Relaxed crystal structures

NH4C2HO4N6 (P21/c), relaxed in r2SCAN+rVV10:
{"group": "P2_1/c", "cell": {"a": 7.769, "b": 9.817, "c": 8.485, "beta": 90.68}, "sites": [["C", "4e", 0.1721, 0.3752, 0.4113], ["C", "4e", 0.1894, 0.2332, 0.4305], ["H", "4e", 0.0373, 0.0866, 0.3021], ["H", "4e", 0.2926, 0.7058, 0.8204], ["H", "4e", 0.3941, 0.6948, 0.1928], ["H", "4e", 0.4152, 0.6322, 0.6882], ["H", "4e", 0.508, 0.7218, 0.8349], ["O", "4e", 0.1945, 0.5342, 0.9548], ["O", "4e", 0.2266, 0.5985, 0.4552], ["O", "4e", 0.3641, 0.052, 0.0966], ["O", "4e", 0.393, 0.5169, 0.1371], ["N", "4e", 0.0139, 0.7114, 0.7474], ["N", "4e", 0.0483, 0.0972, 0.8026], ["N", "4e", 0.0691, 0.1857, 0.3272], ["N", "4e", 0.259, 0.0204, 0.9911], ["N", "4e", 0.2931, 0.0354, 0.5376], ["N", "4e", 0.3009, 0.1708, 0.5293], ["N", "4e", 0.4038, 0.7169, 0.7581]]}

K5H(CN2)2 (P4/ncc), relaxed in r2SCAN+rVV10:
{"group": "P4/ncc", "origin": 2, "cell": {"a": 8.982, "c": 10.911}, "sites": [["K", "4c", 0.25, 0.25, 0.3492], ["H", "4c", 0.25, 0.25, 0.0976], ["K", "16g", 0.1453, 0.9559, 0.6019], ["C", "8f", 0.1039, 0.8961, 0.25], ["N", "16g", 0.1534, 0.9448, 0.3478]]}

K5(CN2)2(NH2) (Pccn), relaxed in r2SCAN+rVV10:
{"group": "Pccn", "cell": {"a": 9.104, "b": 8.897, "c": 11.237}, "sites": [["K", "4c", 0.25, 0.25, 0.3784], ["N", "4c", 0.25, 0.25, 0.1136], ["H", "8e", 0.2868, 0.3303, 0.1713], ["K", "8e", 0.1357, 0.9466, 0.5974], ["K", "8e", 0.5565, 0.1468, 0.6018], ["C", "8e", 0.1062, 0.9025, 0.2446], ["N", "8e", 0.1511, 0.9482, 0.3421], ["N", "8e", 0.5626, 0.1433, 0.3531]]}

K10H(CH3)(CN2)4 (P-1), relaxed in r2SCAN+rVV10:
{"group": "P-1", "cell": {"a": 9.071, "b": 9.016, "c": 11.147, "alpha": 89.57, "beta": 91.31, "gamma": 90.36}, "sites": [["K", "2i", 0.2468, 0.2514, 0.3682], ["K", "2i", 0.2609, 0.2485, 0.837], ["K", "2i", 0.1468, 0.9514, 0.6009], ["K", "2i", 0.3573, 0.5464, 0.6045], ["K", "2i", 0.5505, 0.1446, 0.603], ["K", "2i", 0.954, 0.3545, 0.6013], ["K", "2i", 0.1308, 0.5697, 0.1001], ["K", "2i", 0.3652, 0.9444, 0.0952], ["K", "2i", 0.5554, 0.3579, 0.0945], ["K", "2i", 0.9272, 0.1335, 0.1014], ["N", "2i", 0.1478, 0.946, 0.3512], ["N", "2i", 0.3426, 0.5561, 0.354], ["N", "2i", 0.5491, 0.1547, 0.3536], ["N", "2i", 0.9395, 0.3493, 0.3511], ["N", "2i", 0.1483, 0.5574, 0.8472], ["N", "2i", 0.3558, 0.9415, 0.8367], ["N", "2i", 0.5637, 0.3582, 0.8415], ["N", "2i", 0.9403, 0.1411, 0.8481], ["C", "2i", 0.1041, 0.9031, 0.2514], ["C", "2i", 0.3894, 0.5979, 0.256], ["C", "2i", 0.5954, 0.1071, 0.258], ["C", "2i", 0.8966, 0.3958, 0.2517], ["H", "2i", 0.2503, 0.2489, 0.6011], ["C", "2i", 0.2469, 0.2485, 0.0955], ["H", "2i", 0.2796, 0.3405, 0.155], ["H", "2i", 0.1982, 0.1655, 0.156], ["H", "2i", 0.1525, 0.292, 0.0422]]}

Na10H(CH3)(CN2)4 (P-1), relaxed in r2SCAN+rVV10:
{"group": "P-1", "cell": {"a": 7.958, "b": 7.923, "c": 10.35, "alpha": 89.62, "beta": 91.51, "gamma": 90.25}, "sites": [["Na", "2i", 0.246, 0.2521, 0.3756], ["Na", "2i", 0.2636, 0.2472, 0.8465], ["Na", "2i", 0.1468, 0.9507, 0.594], ["Na", "2i", 0.3581, 0.5491, 0.5946], ["Na", "2i", 0.5534, 0.1428, 0.5929], ["Na", "2i", 0.9529, 0.3553, 0.5913], ["Na", "2i", 0.1311, 0.5717, 0.0931], ["Na", "2i", 0.3681, 0.9477, 0.0867], ["Na", "2i", 0.5558, 0.3562, 0.0858], ["Na", "2i", 0.9277, 0.1323, 0.0931], ["N", "2i", 0.1409, 0.9425, 0.3629], ["N", "2i", 0.349, 0.5592, 0.3646], ["N", "2i", 0.5478, 0.1494, 0.3631], ["N", "2i", 0.9383, 0.3548, 0.3607], ["N", "2i", 0.1492, 0.557, 0.8603], ["N", "2i", 0.3498, 0.9409, 0.8484], ["N", "2i", 0.5645, 0.3525, 0.853], ["N", "2i", 0.9411, 0.1428, 0.859], ["C", "2i", 0.1003, 0.8993, 0.252], ["C", "2i", 0.3924, 0.6033, 0.2558], ["C", "2i", 0.5977, 0.105, 0.2568], ["C", "2i", 0.8953, 0.3987, 0.25], ["H", "2i", 0.2511, 0.25, 0.6059], ["C", "2i", 0.2529, 0.2479, 0.1017], ["H", "2i", 0.2877, 0.3524, 0.1662], ["H", "2i", 0.1963, 0.155, 0.1667], ["H", "2i", 0.1481, 0.2959, 0.0411]]}

Na8Li2H(CH3)(CN2)4 (P-1), relaxed in r2SCAN+rVV10:
{"group": "P-1", "cell": {"a": 7.891, "b": 7.854, "c": 10.202, "alpha": 90.32, "beta": 90.34, "gamma": 90.18}, "sites": [["Na", "2i", 0.2465, 0.2502, 0.3771], ["Na", "2i", 0.2593, 0.2627, 0.8432], ["Na", "2i", 0.147, 0.9516, 0.5948], ["Na", "2i", 0.3561, 0.5545, 0.5982], ["Na", "2i", 0.5537, 0.1448, 0.5962], ["Na", "2i", 0.9488, 0.3566, 0.5955], ["Na", "2i", 0.1422, 0.5752, 0.088], ["Li", "2i", 0.3699, 1.0107, 0.0579], ["Li", "2i", 0.5139, 0.3401, 0.0545], ["Na", "2i", 0.9128, 0.1313, 0.0903], ["N", "2i", 0.1478, 0.9436, 0.3645], ["N", "2i", 0.3553, 0.5589, 0.3601], ["N", "2i", 0.5545, 0.1443, 0.3563], ["N", "2i", 0.9432, 0.3493, 0.3646], ["N", "2i", 0.138, 0.5581, 0.8577], ["N", "2i", 0.3858, 0.9331, 0.8735], ["N", "2i", 0.5486, 0.3898, 0.866], ["N", "2i", 0.9431, 0.1393, 0.8586], ["C", "2i", 0.1044, 0.9018, 0.2526], ["C", "2i", 0.4041, 0.5861, 0.2473], ["C", "2i", 0.584, 0.107, 0.2417], ["C", "2i", 0.9036, 0.3955, 0.2528], ["H", "2i", 0.2526, 0.2476, 0.6104], ["C", "2i", 0.2494, 0.2437, 0.0978], ["H", "2i", 0.2906, 0.3443, 0.1656], ["H", "2i", 0.194, 0.1477, 0.1627], ["H", "2i", 0.1405, 0.2969, 0.0454]]}

Na16Li4H2(CH3)(CN2)8(NH2) (P1), relaxed in r2SCAN+rVV10:
{"group": "P1", "cell": {"a": 7.866, "b": 7.853, "c": 10.219, "alpha": 91.9, "beta": 90.2, "gamma": 89.6}, "sites": [["Na", "1a", 0.2465, 0.2502, 0.3771], ["Na", "1a", 0.2519, 0.2772, 0.8404], ["Na", "1a", 0.1481, 0.9601, 0.5934], ["Na", "1a", 0.3527, 0.5681, 0.5971], ["Na", "1a", 0.5515, 0.1564, 0.5959], ["Na", "1a", 0.9457, 0.3628, 0.6006], ["Na", "1a", 0.1426, 0.5764, 0.0841], ["Na", "1a", 0.9164, 0.1357, 0.101], ["Na", "1a", 0.753, 0.7658, 0.6191], ["Na", "1a", 0.7439, 0.7379, 0.1572], ["Na", "1a", 0.8521, 0.0522, 0.4066], ["Na", "1a", 0.6439, 0.451, 0.402], ["Na", "1a", 0.4472, 0.8603, 0.3986], ["Na", "1a", 0.05, 0.6481, 0.4045], ["Na", "1a", 0.8347, 0.423, 0.9241], ["Na", "1a", 0.0835, 0.8751, 0.9097], ["Li", "1a", 0.3942, 0.0212, 0.0445], ["Li", "1a", 0.501, 0.3539, 0.05], ["Li", "1a", 0.6777, 0.9878, 0.934], ["Li", "1a", 0.5053, 0.6674, 0.9522], ["N", "1a", 0.1475, 0.9458, 0.363], ["N", "1a", 0.3529, 0.5594, 0.3603], ["N", "1a", 0.5549, 0.1488, 0.3544], ["N", "1a", 0.945, 0.3492, 0.3707], ["N", "1a", 0.0994, 0.5524, 0.8565], ["N", "1a", 0.396, 0.917, 0.8721], ["N", "1a", 0.5322, 0.4083, 0.8621], ["N", "1a", 0.9114, 0.1297, 0.8699], ["N", "1a", 0.8513, 0.0663, 0.6363], ["N", "1a", 0.6451, 0.4584, 0.6419], ["N", "1a", 0.4486, 0.8673, 0.6361], ["N", "1a", 0.0563, 0.666, 0.6366], ["N", "1a", 0.8697, 0.4472, 0.1512], ["N", "1a", 0.623, 0.0675, 0.1249], ["N", "1a", 0.4513, 0.6081, 0.1358], ["N", "1a", 0.0479, 0.8593, 0.1417], ["N", "1a", 0.7462, 0.7491, 0.9189], ["C", "1a", 0.1002, 0.9022, 0.2517], ["C", "1a", 0.4025, 0.5849, 0.2483], ["C", "1a", 0.5882, 0.1098, 0.2398], ["C", "1a", 0.9084, 0.3982, 0.2603], ["C", "1a", 0.88, 0.0976, 0.7532], ["C", "1a", 0.5885, 0.4328, 0.7521], ["C", "1a", 0.4228, 0.8914, 0.7538], ["C", "1a", 0.0778, 0.6097, 0.7471], ["C", "1a", 0.2506, 0.2415, 0.0922], ["H", "1a", 0.2502, 0.2546, 0.6132], ["H", "1a", 0.7473, 0.7569, 0.3895], ["H", "1a", 0.2826, 0.3385, 0.1678], ["H", "1a", 0.2061, 0.1344, 0.1491], ["H", "1a", 0.1356, 0.2906, 0.0454], ["H", "1a", 0.7333, 0.6886, 0.8297], ["H", "1a", 0.8634, 0.7083, 0.9464]]}

Na17Li3H2(CH3)2(CN2)8 (P1), relaxed in r2SCAN+rVV10:
{"group": "P1", "cell": {"a": 7.903, "b": 7.886, "c": 10.231, "alpha": 90.31, "beta": 90.94, "gamma": 90.26}, "sites": [["Na", "1a", 0.2465, 0.2502, 0.3771], ["Na", "1a", 0.267, 0.2595, 0.843], ["Na", "1a", 0.1488, 0.9526, 0.5963], ["Na", "1a", 0.3605, 0.5519, 0.5985], ["Na", "1a", 0.5574, 0.145, 0.5944], ["Na", "1a", 0.9531, 0.357, 0.5946], ["Na", "1a", 0.1451, 0.5769, 0.0965], ["Na", "1a", 0.9188, 0.1345, 0.0898], ["Na", "1a", 0.7547, 0.7491, 0.6242], ["Na", "1a", 0.7392, 0.7403, 0.1544], ["Na", "1a", 0.8545, 0.0489, 0.4056], ["Na", "1a", 0.6458, 0.4457, 0.4022], ["Na", "1a", 0.4462, 0.8552, 0.4032], ["Na", "1a", 0.051, 0.6451, 0.408], ["Na", "1a", 0.871, 0.4309, 0.9104], ["Na", "1a", 0.0912, 0.8771, 0.9135], ["Na", "1a", 0.4541, 0.6519, 0.9232], ["Li", "1a", 0.3821, 0.0238, 0.0524], ["Li", "1a", 0.531, 0.3394, 0.0586], ["Li", "1a", 0.6408, 1.0034, 0.9346], ["N", "1a", 0.1475, 0.9447, 0.3672], ["N", "1a", 0.351, 0.5573, 0.3682], ["N", "1a", 0.5564, 0.1429, 0.3548], ["N", "1a", 0.9423, 0.3511, 0.3638], ["N", "1a", 0.1592, 0.5683, 0.8615], ["N", "1a", 0.3853, 0.9556, 0.8668], ["N", "1a", 0.5666, 0.3652, 0.8648], ["N", "1a", 0.9521, 0.1458, 0.857], ["N", "1a", 0.8559, 0.0576, 0.6362], ["N", "1a", 0.6496, 0.4411, 0.6409], ["N", "1a", 0.4485, 0.8564, 0.6439], ["N", "1a", 0.0604, 0.6487, 0.6403], ["N", "1a", 0.8665, 0.444, 0.1404], ["N", "1a", 0.6213, 0.0712, 0.1259], ["N", "1a", 0.4597, 0.6019, 0.1464], ["N", "1a", 0.0607, 0.8624, 0.1429], ["C", "1a", 0.1063, 0.9033, 0.2547], ["C", "1a", 0.4057, 0.5811, 0.2572], ["C", "1a", 0.5884, 0.1081, 0.2407], ["C", "1a", 0.9051, 0.3975, 0.2516], ["C", "1a", 0.9019, 0.102, 0.747], ["C", "1a", 0.6075, 0.4026, 0.7529], ["C", "1a", 0.4176, 0.9056, 0.7551], ["C", "1a", 0.1085, 0.6088, 0.7512], ["C", "1a", 0.2556, 0.2459, 0.098], ["C", "1a", 0.7621, 0.7653, 0.899], ["H", "1a", 0.2555, 0.2496, 0.61], ["H", "1a", 0.7498, 0.7523, 0.3916], ["H", "1a", 0.2995, 0.3437, 0.1669], ["H", "1a", 0.2001, 0.1479, 0.1603], ["H", "1a", 0.1476, 0.301, 0.0452], ["H", "1a", 0.7147, 0.6589, 0.8392], ["H", "1a", 0.8268, 0.8456, 0.8282], ["H", "1a", 0.8643, 0.7114, 0.9593]]}
